Relaxed point defects in CuZnAlTe3 (Cm)

Each is one defect in a periodic cell, named by the atoms that it adds and removes. Nearby atoms may have rearranged, and its site needn't be the most stable one. Unless it was free, the lattice is the bulk crystal's, which may come from another functional.

One interstitial H atom (Al8Cu8HTe24Zn8, charge -1), loosely relaxed in r2SCAN+rVV10:
49
Lattice="2.5755 8.5318 -5.4575 2.5755 -8.5318 -5.4575 -11.5598 0 -5.4443" pbc="T T T"
Zn -2.643 0.016 -14.544
Te -5.212 0.166 -14.017
Al -5.791 -2.076 -12.75
Al 1.231 -0.008 -12.682
Al -5.918 2.709 -12.438
Te -1.314 0.013 -12.254
H -6.196 4.263 -11.721
Cu -1.882 -2.099 -10.956
Cu -1.875 2.132 -10.958
Cu -8.907 -8.517 -10.866
Cu -8.903 -0.02 -10.865
Te -4.409 -2.097 -10.509
Te 2.656 0.013 -10.492
Te -4.383 2.122 -10.401
Zn -4.989 -4.266 -9.162
Zn 1.966 -2.095 -9.08
Zn -5.213 -0.014 -9.085
Zn 1.995 2.135 -9.07
Zn -5.039 4.269 -9.037
Te -7.63 -4.266 -8.93
Te -0.669 -2.124 -8.68
Te -0.651 2.142 -8.685
Te -7.715 4.266 -8.703
Te -7.783 -0.168 -8.558
Al -8.366 2.076 -7.295
Al -1.338 -4.268 -7.224
Al -1.341 0.006 -7.224
Al -1.345 4.265 -7.211
Al -8.491 -2.711 -6.978
Te -3.891 -4.264 -6.785
Te 3.211 -2.094 -6.808
Te -3.886 -0.008 -6.795
Te 3.121 2.127 -6.733
Te -3.879 4.267 -6.702
Te 3.122 6.402 -6.732
Cu 2.581 -4.268 -5.678
Cu -4.447 -2.127 -5.499
Cu -4.458 2.102 -5.497
Cu 2.488 4.263 -5.483
Te -6.986 2.1 -5.053
Te 0.088 -4.269 -5.031
Te 0.085 -0.023 -5.034
Te -0.005 4.261 -4.97
Te -6.956 -2.117 -4.944
Zn -0.575 -2.145 -3.611
Zn -0.609 2.082 -3.623
Te -3.222 -2.145 -3.225
Te -3.243 2.119 -3.223
Te 0.637 2.093 -1.35

One interstitial H atom (Al16Cu16HTe48Zn16, charge +1), relaxed in r2SCAN+rVV10:
97
Lattice="5.1509 8.5318 -10.9149 -5.1509 8.5318 10.9149 11.5598 8.5318 5.4443" pbc="T T T"
Al 5.725 10.662 -7.24
Te 10.254 12.795 -6.773
Te 7.139 10.66 -5.021
Zn 6.417 8.506 -3.719
Zn 6.437 12.801 -3.669
Zn 13.549 14.929 -3.639
Te 3.813 8.522 -3.24
Te 3.819 12.799 -3.24
Te 10.899 14.932 -3.245
Al 3.146 6.384 -1.781
Al 3.145 10.663 -1.796
Al 10.265 12.808 -1.779
Al 3.151 14.936 -1.778
Al 10.238 17.063 -1.776
Te 7.693 8.425 -1.372
H 7.807 10.455 -1.416
Te 7.677 12.873 -1.332
Te 14.749 14.925 -1.328
Te 7.682 17.068 -1.324
Te 14.744 19.196 -1.325
Cu 0.03 4.261 -0.051
Cu 7.078 10.694 -0.06
Cu 14.156 17.059 -0.08
Cu 0.021 8.528 -0.047
Cu 7.067 14.983 -0.01
Te 4.529 6.392 0.442
Te 4.546 10.656 0.426
Te 11.637 12.798 0.435
Te 4.54 14.932 0.441
Te 11.634 17.062 0.431
Zn 3.894 4.246 1.836
Zn 3.893 8.521 1.84
Zn 10.978 10.665 1.82
Zn 3.897 12.802 1.835
Zn 10.972 14.935 1.825
Zn 3.895 17.072 1.834
Zn 10.968 19.191 1.825
Te 1.255 4.261 2.225
Te 1.255 8.532 2.222
Te 8.327 10.655 2.22
Te 1.256 12.787 2.216
Te 8.331 14.934 2.236
Te 1.255 17.065 2.222
Te 8.325 19.193 2.215
Al 0.583 6.396 3.677
Al 7.641 8.52 3.691
Al 0.581 10.661 3.68
Al 7.647 12.805 3.681
Al 0.58 14.924 3.662
Al 7.647 17.071 3.683
Al 7.648 21.31 3.685
Te 5.098 8.526 4.144
Te 12.169 10.66 4.133
Te 5.104 12.788 4.138
Te 12.166 14.929 4.137
Te 5.102 17.06 4.143
Te 12.168 19.19 4.138
Te 12.168 23.461 4.138
Cu 4.515 6.392 5.4
Cu -2.538 8.528 5.4
Cu 4.518 10.659 5.397
Cu -2.544 12.795 5.401
Cu 4.519 14.923 5.388
Cu 4.517 19.193 5.394
Cu 11.581 21.325 5.391
Te 1.987 6.401 5.889
Te 9.054 8.534 5.886
Te 1.99 10.656 5.888
Te 9.058 12.788 5.879
Te 1.989 14.906 5.872
Te 9.052 17.065 5.886
Te 9.053 21.326 5.887
Zn 1.314 8.531 7.278
Zn 8.393 10.663 7.28
Zn 1.301 12.783 7.265
Zn 8.409 14.926 7.27
Zn 8.402 19.196 7.279
Te -1.323 8.53 7.678
Te 5.746 10.659 7.671
Te -1.329 12.791 7.677
Te 5.758 14.909 7.657
Te 5.738 19.194 7.675
Al -1.995 10.659 9.14
Al 5.094 12.786 9.137
Al 5.158 17.035 9.118
Te 2.53 12.821 9.578
Te 9.597 14.927 9.585
Te 9.596 19.195 9.59
Cu 9.006 12.796 10.84
Cu -5.128 8.53 10.866
Cu 1.943 10.678 10.853
Cu 1.904 14.871 10.932
Te -0.587 10.661 11.346
Te 6.483 12.792 11.347
Te 6.488 17.056 11.351
Zn 5.824 14.918 12.741
Te 3.185 14.924 13.164

One interstitial H atom (Al16Cu16HTe48Zn16, atomic moments summing to 0.7 μB), loosely relaxed in r2SCAN+rVV10:
97
Lattice="5.1509 8.5318 -10.9149 -5.1509 8.5318 10.9149 11.5598 8.5318 5.4443" pbc="T T T"
Al 5.711 10.661 -7.205
Te 3.199 6.39 -6.76
Te 10.247 12.817 -6.764
Te 7.126 10.662 -4.999
Zn 6.375 8.498 -3.725
Zn 6.438 12.811 -3.643
Zn 13.551 14.944 -3.626
Te 3.769 8.531 -3.239
Te 3.812 12.804 -3.229
Te 10.917 14.984 -3.233
Al 3.139 6.39 -1.767
Al 10.248 12.833 -1.8
Al 3.151 14.935 -1.76
Al 10.227 17.108 -1.779
Al 3.201 10.67 -1.735
Te 7.494 8.261 -1.386
Te 0.643 10.668 -1.292
Te 7.688 12.88 -1.344
Te 7.675 17.066 -1.311
Te 14.726 19.205 -1.312
Te 0.627 2.162 -1.241
H 9.292 10.367 -0.656
Cu 7.685 10.556 -0.261
Cu 14.133 17.06 -0.083
Cu 0.025 8.542 -0.033
Cu 0.033 12.797 -0.041
Cu 7.074 14.962 -0.016
Cu 7.102 19.18 -0.019
Te 4.751 10.667 0.385
Te 11.616 12.79 0.439
Te 11.613 17.066 0.435
Te 4.491 6.377 0.475
Te 4.543 14.931 0.455
Zn 3.938 8.59 1.801
Zn 3.955 12.747 1.819
Zn 10.963 14.929 1.824
Zn 10.988 19.208 1.833
Zn 3.853 4.243 1.86
Zn 11.009 10.662 1.891
Zn 3.895 17.062 1.852
Te 1.282 8.549 2.223
Te 1.29 12.774 2.212
Te 8.32 14.936 2.245
Te 8.341 19.198 2.25
Te 1.226 4.263 2.26
Te 8.356 10.668 2.281
Te 1.253 17.064 2.251
Al 0.581 6.421 3.69
Al 7.643 8.533 3.705
Al 0.583 10.666 3.686
Al 7.636 12.811 3.712
Al 0.594 14.903 3.669
Al 7.647 17.072 3.706
Al 7.648 21.326 3.701
Te 5.095 8.549 4.145
Te 12.156 14.939 4.144
Te 5.094 12.827 4.172
Te 5.099 17.056 4.164
Te 12.165 23.471 4.153
Cu 4.521 6.42 5.415
Cu -2.549 8.538 5.421
Cu 4.521 10.682 5.417
Cu 11.556 12.828 5.431
Cu 4.5 19.205 5.382
Cu 4.551 14.945 5.499
Te 1.986 6.411 5.899
Te 9.06 8.544 5.9
Te 1.984 10.668 5.9
Te 9.026 12.834 5.922
Te 1.991 14.901 5.872
Te 9.053 17.06 5.906
Te 9.06 21.337 5.902
Zn 1.312 8.54 7.293
Zn 8.378 10.681 7.282
Zn 1.311 12.797 7.295
Zn 8.274 14.959 7.314
Zn 8.397 19.196 7.285
Te 5.747 19.252 7.64
Te -1.33 8.541 7.703
Te 5.742 10.715 7.692
Te -1.327 12.793 7.695
Te 5.691 15.113 7.808
Al 5.098 12.9 9.114
Al -1.987 10.67 9.176
Al 4.853 17.44 9.377
Te 2.541 12.751 9.598
Te 9.592 14.948 9.588
Te 9.594 19.204 9.603
Cu -5.12 8.538 10.891
Cu 8.998 12.817 10.854
Cu 8.993 21.333 10.867
Cu 1.857 14.769 10.961
Te 6.47 12.81 11.349
Te -0.579 10.664 11.382
Te 6.488 17.081 11.397
Zn 5.822 14.934 12.745
Te 3.174 14.927 13.165
